Relaxed crystal structures

CuCdSb (F-43m), relaxed in r2SCAN+rVV10:
{"group": "F-43m", "cell": {"a": 6.277}, "sites": [["Sb", "4a", 0, 0, 0], ["Cd", "4b", 0.5, 0.5, 0.5], ["Cu", "4c", 0.25, 0.25, 0.25]]}

Cd7Sb2 (R-3m), relaxed in r2SCAN+rVV10:
{"group": "R-3m", "cell": {"a": 9.185, "c": 9.113}, "sites": [["Cd", "3a", 0, 0, 0], ["Cd", "18f", 0.3282, 0, 0], ["Sb", "6c", 0, 0, 0.3317]]}

Hg7Sb2 (R-3m), relaxed in r2SCAN+rVV10:
{"group": "R-3m", "cell": {"a": 9.473, "c": 8.966}, "sites": [["Hg", "3a", 0, 0, 0], ["Hg", "18f", 0.3314, 0, 0], ["Sb", "6c", 0, 0, 0.3421]]}

Hg7Sb2 (R-3), relaxed in r2SCAN+rVV10:
{"group": "R-3", "cell": {"a": 6.934, "c": 17.138}, "sites": [["Hg", "3a", 0, 0, 0], ["Hg", "18f", -0.0087, 0.3008, 0.2211], ["Sb", "6c", 0, 0, 0.363]]}

Zn7Sb2 (R-3m), relaxed in r2SCAN+rVV10:
{"group": "R-3m", "cell": {"a": 8.27, "c": 8.666}, "sites": [["Zn", "3a", 0, 0, 0], ["Zn", "18f", 0.3169, 0, 0], ["Sb", "6c", 0, 0, 0.3196]]}

Cu5SnSb3 (Imm2), relaxed in r2SCAN+rVV10:
{"group": "Imm2", "cell": {"a": 4.157, "b": 10.324, "c": 7.54}, "sites": [["Cu", "4d", 0, 0.1336, 0], ["Cu", "4d", 0, 0.3786, 0.0028], ["Cu", "2a", 0, 0, 0.639], ["Sn", "2a", 0, 0, 0.3008], ["Sb", "2b", 0, 0.5, 0.3541], ["Sb", "4d", 0, 0.2612, 0.6799]]}

Cu5SnSb3 (Imm2), relaxed in LDA:
{"group": "Imm2", "cell": {"a": 4.096, "b": 10.182, "c": 7.469}, "sites": [["Cu", "4d", 0, 0.1341, 0], ["Cu", "4d", 0, 0.3788, 0.002], ["Cu", "2a", 0, 0, 0.6379], ["Sn", "2a", 0, 0, 0.3003], ["Sb", "2b", 0, 0.5, 0.356], ["Sb", "4d", 0, 0.2598, 0.679]]}

Au3InSb2 (P-62m), relaxed in r2SCAN+rVV10:
{"group": "P-62m", "cell": {"a": 7.557, "c": 5.542}, "sites": [["Au", "6i", 0.3369, 0, 0.2485], ["In", "2c", "1/3", "2/3", 0], ["Sb", "1a", 0, 0, 0], ["Sb", "3g", 0.6656, 0, 0.5]]}

Au3InSb2 (P63/mmc), relaxed in r2SCAN+rVV10:
{"group": "P6_3/mmc", "cell": {"a": 4.356, "c": 16.676}, "sites": [["Au", "2a", 0, 0, 0], ["Au", "4e", 0, 0, 0.1678], ["In", "2c", "1/3", "2/3", 0.25], ["Sb", "4f", "1/3", "2/3", 0.5862]]}

Au3GaSb2 (P-62m), relaxed in r2SCAN+rVV10:
{"group": "P-62m", "cell": {"a": 7.385, "c": 5.554}, "sites": [["Au", "6i", 0.3527, 0, 0.2439], ["Ga", "2c", "1/3", "2/3", 0], ["Sb", "1a", 0, 0, 0], ["Sb", "3g", 0.6766, 0, 0.5]]}
